Relaxed structures from a DFT study of the 180° domain wall on (10-10) in wurtzite Al0.667Zn0.167Hf0.167N

They can include metastable forms and reference structures, such as a clean host or a free molecule. Learned potentials proposed many of the starting structures, and made any amorphous part.

The alloy with the wall at one place (Al72Hf18N108Zn18), relaxed in r2SCAN+rVV10:
216
Lattice="10.0399 0 0.002 0 9.6644 -0.0132 0.0045 1.578 25.1599" pbc="T T T"
N 7.628 8.646 0.779
N 2.707 2.42 0.947
N 7.755 2.502 0.921
Al 9.691 2.461 0.947
Zn 9.759 8.621 0.945
N 2.691 8.693 0.94
Al 4.657 2.412 0.955
N 2.787 5.545 1.027
N 7.844 5.472 1.022
Al 4.665 5.562 1.023
Al 9.734 5.575 0.97
Al 4.649 8.735 0.994
Hf 7.399 0.648 1.774
N 5.222 0.747 1.768
N 9.998 0.812 1.817
N 0.277 3.981 1.834
Hf 2.017 0.727 1.869
N 5.247 3.944 1.92
Al 2.173 4.005 1.877
Al 7.136 4.017 1.866
Al 2.179 7.085 1.907
Zn 7.137 7.102 1.944
N 5.099 7.172 1.921
N 0.301 7.035 1.96
N 7.794 4.129 3.614
N 2.745 3.997 3.667
Al 9.735 4.049 3.654
Al 4.61 7.048 3.723
N 7.413 0.525 3.832
N 2.744 0.588 3.774
Zn 9.741 0.607 3.831
Hf 4.821 0.717 3.794
Al 4.631 3.984 3.754
N 2.726 7.126 3.758
N 7.824 7.1 3.836
Al 9.701 7.088 3.752
N 9.88 2.425 4.576
Zn 2.027 2.396 4.714
Hf 7.596 2.401 4.662
N 5.297 2.472 4.737
N 0.258 5.521 4.676
Al 2.164 5.513 4.655
N 5.266 5.534 4.667
Al 7.173 5.573 4.656
N 0.229 8.61 4.717
N 5.274 8.557 4.696
Al 7.195 8.557 4.704
Al 2.098 8.668 4.668
N 2.814 5.426 6.403
N 2.649 8.825 6.442
Al 4.67 5.448 6.513
N 7.77 5.455 6.478
Al 9.708 5.498 6.508
N 7.745 8.579 6.514
Al 9.733 8.619 6.525
N 2.711 2.291 6.63
Al 4.612 2.393 6.561
Zn 9.834 2.386 6.606
N 7.727 2.456 6.646
Hf 4.631 8.648 6.636
Al 2.05 0.677 7.383
N 5.296 0.776 7.363
Al 2.169 3.968 7.397
Zn 2.12 7.027 7.444
Al 7.25 6.977 7.434
N 0.118 0.547 7.464
Hf 7.34 0.706 7.456
N 5.28 3.917 7.455
Al 7.157 3.988 7.491
N 0.293 4.06 7.519
N 5.342 6.945 7.547
N 0.089 7.071 7.461
N 2.87 3.967 9.137
N 2.6 10.192 9.191
Al 9.804 0.696 9.311
Al 4.718 3.94 9.28
N 7.769 3.891 9.28
Al 9.694 3.959 9.289
N 7.802 6.979 9.259
Al 9.734 7.002 9.291
N 2.837 7.203 9.296
Zn 4.651 0.666 9.374
N 7.869 0.823 9.419
Al 4.663 7.037 9.37
N 0.231 2.329 10.067
Hf 2.278 2.327 10.14
Al 2.118 8.638 10.118
N 5.259 2.376 10.239
Al 7.188 2.387 10.244
Al 7.203 5.422 10.164
Zn 2.238 5.544 10.186
N 5.296 5.483 10.188
N 0.074 8.687 10.235
N 0.084 5.488 10.281
N 5.346 8.612 10.271
Hf 7.383 8.705 10.257
N 7.259 5.343 12.042
N 2.253 8.626 12.026
N 2.358 2.292 12.143
Al 5.378 2.321 12.136
N 7.342 2.265 12.132
Al 0.437 5.43 12.128
Al 5.286 5.402 12.079
Al 0.34 8.686 12.143
Zn 0.271 2.329 12.151
N 2.278 5.546 12.197
Al 5.326 8.716 12.169
N 7.29 8.808 12.309
Al 7.897 3.837 13.041
N 4.898 3.86 12.967
Hf 7.85 6.976 13.025
Al 2.871 7.067 12.956
N 4.84 7.083 12.978
N 4.849 10.339 13.03
Zn 2.924 3.94 13.134
N 9.768 3.987 13.104
N 9.859 7.099 13.054
N 9.844 10.21 13.132
Hf 2.77 10.312 13.1
Al 7.966 10.441 13.058
Al 5.317 7.028 14.828
N 2.249 7.182 14.757
Al 0.305 3.858 14.89
Zn 5.409 3.863 14.89
N 7.466 3.905 14.876
N 7.26 6.931 14.948
Al 0.389 7.131 14.89
Al 5.39 10.425 14.874
N 7.306 10.496 14.857
N 2.176 3.754 15.044
Al 0.325 10.372 14.964
N 2.188 10.43 15.052
N 5.052 8.714 15.621
N 4.746 5.567 15.748
Al 7.889 2.387 15.814
N 9.91 5.534 15.81
Zn 2.876 8.742 15.813
Hf 7.744 8.72 15.814
N 4.737 2.154 15.918
Al 2.855 2.27 15.94
N 9.775 2.263 15.877
Al 7.955 5.399 15.861
Hf 2.77 5.504 15.861
N 9.836 8.736 15.874
N 7.241 2.389 17.633
N 7.404 5.451 17.598
Al 0.387 2.355 17.678
Al 5.303 2.379 17.691
Al 0.303 5.483 17.687
Zn 5.4 5.458 17.679
Al 0.519 8.744 17.677
Hf 5.046 8.728 17.704
N 7.163 8.755 17.738
N 2.266 2.319 17.768
N 2.447 8.769 17.85
N 2.207 5.49 17.877
N 9.757 3.886 18.519
N 9.958 7.163 18.469
Al 7.879 3.983 18.563
Zn 7.866 7.029 18.636
N 9.925 10.347 18.644
Hf 7.86 10.399 18.638
N 4.732 3.825 18.672
Al 2.867 3.896 18.723
N 4.667 7.057 18.651
Al 2.824 10.457 18.719
N 4.766 10.519 18.738
Al 2.815 7.061 18.76
Zn 0.407 3.885 20.448
N 7.222 4.027 20.366
N 2.409 3.886 20.543
Al 5.267 3.983 20.459
Hf 0.161 7.117 20.493
Zn 5.434 7.089 20.502
N 2.295 10.421 20.544
Al 5.255 10.424 20.542
N 2.241 7.134 20.581
N 7.553 7.172 20.619
N 7.198 10.33 20.561
Al 0.416 10.426 20.552
N 4.685 8.845 21.31
N 4.73 5.478 21.397
Al 7.86 5.507 21.392
Al 2.818 8.767 21.384
Al 7.897 8.782 21.436
N 9.777 2.232 21.497
N 4.875 2.337 21.521
Al 2.899 2.351 21.482
Hf 7.768 2.407 21.501
N 9.741 5.442 21.522
Al 2.878 5.493 21.465
N 9.808 8.902 21.475
N 7.407 5.324 23.186
N 2.202 5.413 23.234
N 2.343 8.831 23.228
N 7.255 8.912 23.173
Al 0.377 2.305 23.317
N 2.27 2.318 23.309
Zn 5.317 5.441 23.266
Al 0.32 5.472 23.301
Al 0.402 8.78 23.305
Hf 5.172 8.779 23.286
Al 5.317 2.364 23.409
N 7.235 2.31 23.488
N 9.843 10.358 24.084
Al 2.844 3.937 24.164
Al 7.905 3.905 24.215
N 9.819 3.878 24.218
Zn 2.533 7.076 24.241
Hf 7.58 7.079 24.204
N 9.853 7.163 24.17
Al 7.959 10.349 24.155
Al 2.766 10.388 24.195
N 4.724 3.852 24.283
N 4.697 10.475 24.281
N 5.326 7.131 24.425

The alloy with the wall at one place (Al72Hf18N108Zn18), relaxed in r2SCAN+rVV10:
216
Lattice="10.0399 0 0 0 9.6644 0 0.0096 1.5436 25.162" pbc="T T T"
N 7.621 8.643 0.778
N 2.699 2.416 0.95
N 7.75 2.5 0.921
Al 9.686 2.459 0.947
Zn 9.753 8.618 0.942
N 2.684 8.692 0.944
Al 4.65 2.41 0.956
N 2.78 5.542 1.03
N 7.838 5.469 1.021
Al 4.658 5.559 1.023
Al 9.728 5.573 0.969
Al 4.643 8.732 0.996
Hf 7.394 0.646 1.772
N 5.215 0.746 1.77
N 9.991 0.808 1.814
N 0.27 3.979 1.835
Hf 2.01 0.724 1.874
N 5.239 3.941 1.921
Al 2.165 4.001 1.878
Al 7.129 4.014 1.864
Al 2.172 7.083 1.909
Zn 7.128 7.1 1.94
N 5.09 7.168 1.921
N 0.295 7.035 1.96
N 7.785 4.127 3.613
N 2.735 3.99 3.67
Al 9.726 4.045 3.655
Al 4.601 7.043 3.724
Al 9.693 7.086 3.748
N 7.412 0.523 3.829
N 2.736 0.585 3.783
Zn 9.729 0.598 3.831
Hf 4.814 0.721 3.794
Al 4.622 3.982 3.756
N 2.718 7.122 3.765
N 7.815 7.098 3.829
N 9.88 2.417 4.566
Al 7.155 5.573 4.648
Zn 2.019 2.388 4.714
Hf 7.576 2.402 4.659
N 5.292 2.475 4.741
N 0.245 5.522 4.675
Al 2.148 5.506 4.652
N 5.252 5.529 4.669
N 0.225 8.604 4.728
N 5.265 8.559 4.681
Al 7.184 8.555 4.694
Al 2.094 8.665 4.675
N 2.801 5.405 6.404
Al 4.653 5.435 6.525
N 7.749 5.458 6.466
Al 9.674 5.505 6.509
N 7.726 8.564 6.498
Al 9.705 8.593 6.53
N 2.66 8.826 6.458
N 2.725 2.277 6.649
Al 4.627 2.387 6.582
Zn 9.803 2.376 6.593
N 7.724 2.476 6.639
Hf 4.658 8.667 6.63
N 5.348 0.781 7.334
Al 2.025 0.673 7.366
Al 2.131 3.948 7.363
Zn 2.151 7.027 7.38
Al 7.271 6.979 7.418
N 0.048 0.537 7.47
Hf 7.444 0.707 7.46
N 5.258 3.916 7.475
N 0.243 4.048 7.452
Al 7.172 3.997 7.472
N 5.313 6.941 7.499
N 0.009 7.062 7.49
N 2.248 3.953 9.233
N 7.34 3.89 9.348
Al 0.349 3.955 9.318
Al 0.402 7.049 9.344
N 7.305 6.984 9.32
N 2.247 7.169 9.348
N 2.226 10.194 9.265
Al 0.301 0.639 9.362
Zn 5.304 0.679 9.401
Al 5.4 3.919 9.383
Al 5.337 6.986 9.392
N 7.44 0.794 9.461
N 9.862 2.301 10.115
Hf 2.817 2.305 10.172
Al 7.92 5.42 10.22
Al 2.877 8.64 10.174
N 4.863 2.369 10.296
Al 7.993 2.39 10.284
Zn 2.88 5.545 10.279
N 4.911 5.456 10.273
N 9.802 5.5 10.297
N 4.835 8.598 10.289
Hf 7.806 8.696 10.291
N 9.836 8.694 10.321
N 7.286 5.368 12.019
N 2.31 8.647 12.036
Zn 0.297 2.34 12.124
N 2.294 2.306 12.106
Al 5.459 2.324 12.1
N 7.392 2.28 12.099
Al 0.431 5.441 12.117
Al 5.335 5.4 12.073
Al 0.406 8.691 12.136
Al 5.296 8.717 12.131
N 2.254 5.56 12.191
N 7.229 8.825 12.257
N 4.938 3.849 12.959
Hf 7.83 7.011 13.028
Al 2.887 7.063 12.975
N 4.862 7.076 12.992
N 9.85 7.115 13.044
N 4.858 10.361 13.018
Zn 2.944 3.945 13.106
Al 7.901 3.855 13.057
N 9.769 4 13.099
N 9.851 10.195 13.134
Hf 2.78 10.355 13.107
Al 7.97 10.436 13.054
Al 5.32 7.032 14.835
N 2.247 7.181 14.763
N 7.31 10.498 14.849
Al 0.314 3.861 14.88
Zn 5.407 3.863 14.89
N 7.466 3.909 14.883
Al 0.386 7.132 14.886
Al 5.392 10.429 14.864
N 2.189 3.753 15.027
N 7.266 6.939 14.956
Al 0.326 10.371 14.962
N 2.189 10.433 15.055
N 5.052 8.721 15.624
Al 7.894 2.389 15.813
N 9.915 5.534 15.808
N 4.747 5.569 15.75
Zn 2.878 8.744 15.812
Hf 7.748 8.727 15.823
N 4.74 2.154 15.918
Al 2.858 2.273 15.942
N 9.779 2.266 15.871
Al 7.963 5.402 15.864
Hf 2.771 5.501 15.861
N 9.837 8.736 15.877
N 7.243 2.39 17.632
N 7.405 5.454 17.599
Al 0.387 2.357 17.676
Al 5.305 2.38 17.691
Al 0.305 5.485 17.687
Zn 5.401 5.46 17.68
Al 0.521 8.744 17.679
Hf 5.044 8.732 17.705
N 7.162 8.759 17.745
N 2.267 2.323 17.768
N 2.208 5.49 17.877
N 2.448 8.771 17.851
N 9.757 3.887 18.517
N 9.958 7.164 18.469
Al 7.88 3.984 18.563
Zn 7.866 7.03 18.638
N 9.925 10.348 18.643
Hf 7.861 10.403 18.642
N 4.733 3.826 18.672
Al 2.868 3.897 18.724
N 4.667 7.059 18.651
Al 2.823 10.46 18.719
N 4.765 10.522 18.74
Al 2.815 7.062 18.76
Zn 0.405 3.885 20.448
N 7.22 4.027 20.366
N 2.408 3.887 20.544
Al 5.265 3.984 20.46
Hf 0.16 7.117 20.494
Zn 5.432 7.09 20.502
N 2.293 10.422 20.545
Al 5.253 10.425 20.544
N 2.24 7.134 20.581
N 7.551 7.173 20.62
N 7.195 10.332 20.564
Al 0.415 10.427 20.553
N 4.682 8.845 21.312
N 4.728 5.478 21.398
Al 7.858 5.507 21.392
Al 2.815 8.768 21.385
Al 7.894 8.783 21.437
N 9.774 2.233 21.495
N 4.872 2.338 21.523
Al 2.897 2.351 21.483
Hf 7.766 2.409 21.503
N 9.739 5.441 21.52
Al 2.877 5.493 21.466
N 9.806 8.902 21.473
N 7.403 5.322 23.185
N 2.198 5.413 23.236
N 2.34 8.83 23.229
N 7.25 8.911 23.174
Al 0.373 2.304 23.318
N 2.265 2.317 23.31
Zn 5.313 5.44 23.267
Al 0.316 5.471 23.302
Al 0.399 8.78 23.305
Hf 5.167 8.778 23.288
Al 5.312 2.364 23.41
N 7.231 2.309 23.49
N 9.838 10.357 24.082
Al 2.838 3.936 24.165
Al 7.901 3.904 24.215
N 9.815 3.877 24.217
Zn 2.528 7.075 24.243
Hf 7.576 7.077 24.203
N 9.848 7.163 24.169
Al 7.954 10.348 24.155
Al 2.761 10.388 24.197
N 4.718 3.851 24.284
N 4.691 10.474 24.284
N 5.321 7.129 24.426

The alloy with the wall at one place (Al72Hf18N108Zn18), relaxed in r2SCAN+rVV10:
216
Lattice="10.0399 0 0 0 9.6644 0 0.0096 1.5436 25.162" pbc="T T T"
N 7.638 8.647 0.784
N 7.766 2.504 0.927
Zn 9.77 8.622 0.947
N 2.702 8.695 0.947
N 2.718 2.422 0.954
Al 4.668 2.413 0.961
Al 9.702 2.463 0.95
N 2.799 5.547 1.033
N 7.856 5.474 1.026
Al 4.677 5.564 1.028
Al 9.745 5.577 0.972
Al 4.66 8.737 1
Hf 7.411 0.649 1.779
N 5.234 0.749 1.775
N 10.009 0.813 1.818
N 0.289 3.983 1.837
Hf 2.029 0.729 1.876
N 5.259 3.946 1.924
Al 2.185 4.007 1.882
Al 7.148 4.02 1.871
Al 2.191 7.087 1.913
Zn 7.149 7.104 1.95
N 5.111 7.175 1.926
N 0.313 7.037 1.965
N 7.808 4.135 3.618
N 2.759 4.001 3.671
Al 9.749 4.052 3.656
Al 4.623 7.051 3.728
N 7.425 0.526 3.837
N 2.758 0.591 3.78
Zn 9.753 0.608 3.831
Hf 4.835 0.719 3.801
Al 4.644 3.988 3.758
N 2.74 7.13 3.765
N 7.839 7.104 3.839
Al 9.716 7.091 3.754
N 9.895 2.427 4.572
Zn 2.043 2.399 4.718
Hf 7.609 2.406 4.662
N 5.311 2.476 4.739
N 0.272 5.524 4.68
Al 2.178 5.517 4.66
N 5.282 5.537 4.67
Al 7.189 5.578 4.662
N 0.245 8.614 4.721
N 5.286 8.557 4.703
Al 7.208 8.558 4.709
Al 2.114 8.673 4.677
N 2.83 5.429 6.408
Al 4.686 5.452 6.513
N 7.787 5.461 6.484
Al 9.724 5.501 6.51
N 7.761 8.578 6.515
Al 9.749 8.624 6.525
N 2.665 8.834 6.453
N 2.728 2.295 6.632
Al 4.627 2.397 6.563
Zn 9.849 2.385 6.598
N 7.743 2.467 6.643
Hf 4.646 8.646 6.644
Al 2.064 0.687 7.395
Hf 7.365 0.711 7.449
N 5.316 0.777 7.357
Al 2.19 3.97 7.404
Al 7.278 6.981 7.449
N 0.131 0.552 7.47
N 5.294 3.925 7.457
Al 7.171 3.994 7.494
N 0.313 4.054 7.513
Zn 2.131 7.029 7.452
N 0.1 7.076 7.462
N 5.364 6.941 7.559
N 2.885 3.965 9.151
N 2.608 10.227 9.223
Zn 4.65 0.692 9.348
Al 9.825 0.688 9.32
Al 4.742 3.948 9.281
N 7.776 3.9 9.279
Al 9.705 3.95 9.269
N 7.827 7.002 9.284
Al 9.771 7.032 9.294
N 2.839 7.196 9.294
N 7.876 0.809 9.41
Al 4.663 7.01 9.363
N 0.233 2.329 10.103
Hf 2.265 2.354 10.169
N 5.283 2.382 10.225
Al 7.21 5.422 10.198
N 0.162 5.485 10.24
Zn 2.201 5.548 10.239
Al 2.167 8.646 10.154
Hf 7.295 8.72 10.249
Al 7.181 2.389 10.262
N 5.324 5.485 10.252
N 5.294 8.613 10.284
N 0.186 8.7 10.255
N 7.842 5.329 11.974
Al 9.768 5.38 12.043
N 2.774 8.603 12.008
N 2.925 2.334 12.097
N 7.658 2.264 12.063
Zn 9.699 2.303 12.121
Al 4.806 2.366 12.058
Al 4.697 5.454 12.083
Al 4.685 8.645 12.076
Al 9.8 8.768 12.119
N 2.858 5.591 12.162
N 7.871 8.874 12.213
N 5.363 3.911 12.896
Al 2.125 7.063 12.91
N 5.379 7.1 12.944
Al 7.242 3.832 12.995
Zn 2.217 3.967 13.046
Hf 7.465 7.009 12.99
N 0.052 7.09 12.976
N 5.157 10.313 12.97
Al 7.134 10.445 12.975
N 0.165 3.948 13.083
N 0.326 10.236 13.098
Hf 2.382 10.339 13.083
Al 5.348 7.049 14.85
N 2.175 7.18 14.78
Al 0.285 3.851 14.918
Zn 5.329 3.865 14.914
N 7.497 3.913 14.858
Al 0.311 7.117 14.907
Al 5.304 10.41 14.896
N 7.249 10.498 14.857
N 7.336 6.962 14.999
Al 0.374 10.377 15.004
N 2.184 3.754 15.106
N 2.27 10.433 15.113
N 5.007 8.705 15.636
N 4.755 5.587 15.733
Al 7.887 2.382 15.78
N 9.896 5.522 15.828
Zn 2.876 8.71 15.816
Hf 7.765 8.761 15.822
N 4.745 2.176 15.934
N 9.774 2.244 15.887
Al 7.965 5.393 15.865
Hf 2.769 5.518 15.852
N 9.843 8.757 15.873
Al 2.875 2.284 15.98
N 7.253 2.385 17.625
N 7.4 5.442 17.602
Al 0.39 2.351 17.694
Al 5.321 2.382 17.704
Al 0.311 5.48 17.695
Zn 5.404 5.458 17.682
Al 0.529 8.743 17.69
Hf 5.049 8.723 17.718
N 7.166 8.759 17.745
N 2.268 2.319 17.795
N 2.216 5.491 17.876
N 2.451 8.763 17.866
N 9.762 3.885 18.525
N 9.961 7.162 18.468
Al 7.884 3.978 18.564
Zn 7.868 7.024 18.632
Hf 7.864 10.401 18.645
N 4.738 3.826 18.677
Al 2.872 3.898 18.731
N 4.671 7.052 18.661
N 9.93 10.343 18.652
Al 2.829 10.454 18.731
N 4.773 10.519 18.743
Al 2.818 7.057 18.768
N 7.229 4.024 20.37
Zn 0.415 3.885 20.456
Al 5.274 3.984 20.466
Hf 0.164 7.116 20.497
Zn 5.444 7.088 20.51
Al 5.261 10.424 20.549
N 2.417 3.889 20.552
N 2.245 7.132 20.589
N 7.563 7.172 20.621
N 7.204 10.331 20.569
Al 0.424 10.425 20.561
N 2.302 10.42 20.555
N 4.692 8.843 21.315
N 4.738 5.478 21.405
Al 7.867 5.505 21.395
Al 2.825 8.765 21.392
Al 7.904 8.781 21.441
N 9.786 2.232 21.501
N 4.882 2.338 21.527
Al 2.906 2.351 21.489
Hf 7.777 2.407 21.507
N 9.748 5.441 21.525
Al 2.886 5.494 21.473
N 9.815 8.9 21.479
N 7.415 5.324 23.19
N 2.21 5.414 23.242
N 2.353 8.831 23.235
N 7.263 8.912 23.178
Al 0.386 2.305 23.323
N 2.279 2.319 23.317
Zn 5.327 5.441 23.273
Al 0.329 5.472 23.306
Al 0.412 8.78 23.311
Hf 5.18 8.779 23.291
Al 5.326 2.365 23.414
N 7.244 2.311 23.494
N 9.852 10.358 24.087
Al 2.854 3.938 24.172
Al 7.914 3.906 24.22
N 9.828 3.879 24.221
Zn 2.542 7.076 24.248
Hf 7.59 7.079 24.209
N 9.862 7.163 24.173
Al 7.968 10.349 24.16
Al 2.776 10.389 24.202
N 4.734 3.852 24.289
N 4.707 10.475 24.286
N 5.336 7.132 24.431

The alloy with the wall at one place (Al72Hf18N108Zn18), relaxed in r2SCAN+rVV10:
216
Lattice="10.0399 0 0 0 9.6644 0 0.0096 1.5436 25.162" pbc="T T T"
N 7.632 8.649 0.784
N 7.761 2.504 0.926
Al 9.697 2.463 0.95
Zn 9.764 8.622 0.948
N 2.715 2.423 0.953
Al 4.665 2.414 0.958
N 2.795 5.548 1.034
N 7.85 5.475 1.031
Al 4.672 5.564 1.03
Al 9.74 5.577 0.975
N 2.698 8.696 0.95
Al 4.657 8.738 1.001
Hf 7.41 0.651 1.781
N 5.232 0.75 1.775
N 10.004 0.815 1.818
N 0.285 3.983 1.838
Hf 2.025 0.73 1.877
N 5.256 3.946 1.924
Al 2.182 4.008 1.883
Al 7.144 4.019 1.874
Al 2.188 7.088 1.915
N 5.108 7.175 1.926
N 0.309 7.038 1.966
Zn 7.146 7.106 1.953
N 7.807 4.134 3.621
N 2.758 4.003 3.671
Al 9.748 4.053 3.658
Al 4.623 7.053 3.728
N 7.426 0.529 3.839
N 2.758 0.594 3.779
Zn 9.751 0.611 3.833
Hf 4.834 0.722 3.801
Al 4.644 3.989 3.757
N 2.739 7.132 3.765
N 7.838 7.106 3.841
Al 9.715 7.093 3.756
N 9.896 2.429 4.577
Zn 2.043 2.401 4.717
Hf 7.608 2.407 4.669
N 5.313 2.479 4.739
N 0.273 5.525 4.682
Al 2.179 5.519 4.66
N 5.283 5.539 4.669
Al 7.19 5.58 4.664
N 0.245 8.617 4.722
N 5.287 8.56 4.703
Al 7.209 8.562 4.712
Al 2.115 8.676 4.676
N 2.834 5.434 6.408
Al 4.69 5.455 6.512
N 7.792 5.464 6.486
Al 9.728 5.505 6.513
N 7.764 8.584 6.517
Al 9.752 8.629 6.528
N 2.668 8.839 6.45
N 2.732 2.301 6.628
Al 4.632 2.401 6.562
Zn 9.852 2.39 6.604
Hf 4.649 8.651 6.644
N 7.747 2.467 6.652
Al 2.067 0.693 7.392
N 5.321 0.782 7.355
Al 2.195 3.974 7.403
Al 7.281 6.986 7.449
N 0.134 0.555 7.477
Hf 7.37 0.712 7.461
N 5.302 3.928 7.454
Al 7.18 3.998 7.501
N 0.318 4.059 7.52
Zn 2.139 7.035 7.452
N 0.108 7.081 7.464
N 5.369 6.944 7.555
N 2.897 3.973 9.145
N 2.614 0.571 9.214
Zn 4.659 0.7 9.339
Al 9.835 0.693 9.329
N 7.785 3.905 9.29
Al 4.753 3.954 9.276
Al 9.713 3.959 9.278
N 7.834 7.008 9.28
Al 9.777 7.036 9.294
N 2.851 7.208 9.294
N 7.888 0.813 9.424
Al 4.676 7.02 9.36
N 0.248 2.336 10.109
Al 2.171 8.659 10.149
Hf 2.283 2.361 10.168
N 5.291 2.388 10.223
Al 7.23 5.433 10.208
N 5.339 5.491 10.245
Zn 2.201 5.555 10.23
Al 7.187 2.392 10.27
N 0.16 5.496 10.251
N 5.323 8.624 10.27
N 0.185 8.7 10.267
Hf 7.329 8.719 10.267
Al 4.674 5.437 12.049
N 7.859 5.375 11.999
N 2.779 8.658 11.989
Al 4.686 8.704 12.04
N 2.947 2.322 12.092
N 7.661 2.27 12.073
Zn 9.7 2.329 12.098
Al 4.836 2.358 12.06
Al 9.801 5.426 12.07
N 2.844 5.569 12.137
Al 9.825 8.724 12.147
N 7.89 8.824 12.245
N 5.393 3.924 12.901
Al 2.185 7.07 12.928
N 5.288 7.114 12.922
Al 7.26 3.841 13.016
Hf 7.314 7.008 13.018
N 0.223 7.096 13.025
N 5.243 10.324 12.981
Al 7.182 10.441 13.026
N 0.155 3.961 13.107
Zn 2.156 3.964 13.07
N 0.293 10.247 13.113
Hf 2.315 10.358 13.079
N 2.808 7.206 14.694
Al 4.694 7.154 14.721
Zn 4.731 3.807 14.784
N 7.827 10.502 14.819
N 7.789 3.904 14.881
Al 9.751 3.914 14.904
N 7.904 6.879 14.942
Al 9.852 7.024 14.919
Al 4.772 10.385 14.863
Al 9.738 10.415 14.894
N 2.741 3.727 14.99
N 2.895 10.417 15.036
N 5.382 8.709 15.544
N 5.112 5.626 15.689
N 5.344 2.168 15.85
N 0.258 2.274 15.826
Al 7.198 2.368 15.764
Al 7.05 5.395 15.805
N 0.401 5.489 15.787
Zn 2.254 8.728 15.785
Hf 7.495 8.705 15.787
N 9.966 8.747 15.849
Al 2.205 2.257 15.895
Hf 2.613 5.479 15.86
N 7.341 5.435 17.603
Hf 4.957 8.731 17.639
Al 0.352 2.348 17.737
Al 5.321 2.365 17.716
N 7.294 2.383 17.699
Al 0.346 5.473 17.68
Al 0.456 8.735 17.693
N 2.25 2.31 17.804
Zn 5.307 5.473 17.789
N 7.097 8.738 17.758
N 2.412 8.761 17.847
N 2.263 5.473 17.929
N 9.76 3.907 18.521
N 9.935 7.136 18.458
Al 7.89 3.993 18.554
Zn 7.839 7.015 18.607
Hf 7.84 10.363 18.648
N 4.726 3.795 18.691
Al 2.867 3.87 18.744
N 4.644 7.107 18.671
N 9.905 10.335 18.663
Al 2.8 10.449 18.722
N 4.745 10.498 18.717
Al 2.792 7.064 18.784
N 7.224 4.027 20.374
Zn 0.404 3.886 20.461
Al 5.272 3.973 20.477
Hf 0.135 7.109 20.492
Zn 5.44 7.099 20.515
Al 5.244 10.41 20.536
N 2.404 3.876 20.562
N 2.22 7.133 20.596
N 7.558 7.168 20.615
N 7.182 10.32 20.572
Al 0.408 10.417 20.568
N 2.288 10.412 20.551
N 4.675 8.841 21.319
N 4.726 5.478 21.393
Al 7.854 5.503 21.399
Al 2.808 8.76 21.398
Al 7.889 8.777 21.444
N 9.775 2.229 21.501
Al 2.895 2.341 21.494
N 4.871 2.326 21.521
Hf 7.765 2.401 21.498
N 9.737 5.439 21.531
Al 2.872 5.488 21.471
N 9.8 8.893 21.482
N 7.404 5.326 23.194
N 2.203 5.412 23.243
N 2.34 8.83 23.24
N 7.253 8.909 23.182
Al 0.376 2.304 23.323
N 2.269 2.314 23.32
Zn 5.316 5.442 23.267
Al 0.321 5.472 23.309
Al 0.401 8.776 23.313
Hf 5.171 8.778 23.293
Al 5.319 2.361 23.411
N 7.236 2.31 23.488
N 9.843 10.356 24.086
Al 2.846 3.935 24.171
Al 7.906 3.905 24.218
N 9.82 3.877 24.22
Zn 2.534 7.074 24.25
Hf 7.58 7.079 24.214
N 9.854 7.161 24.177
Al 7.959 10.35 24.159
Al 2.767 10.387 24.207
N 4.727 3.85 24.284
N 4.699 10.475 24.288
N 5.327 7.13 24.431
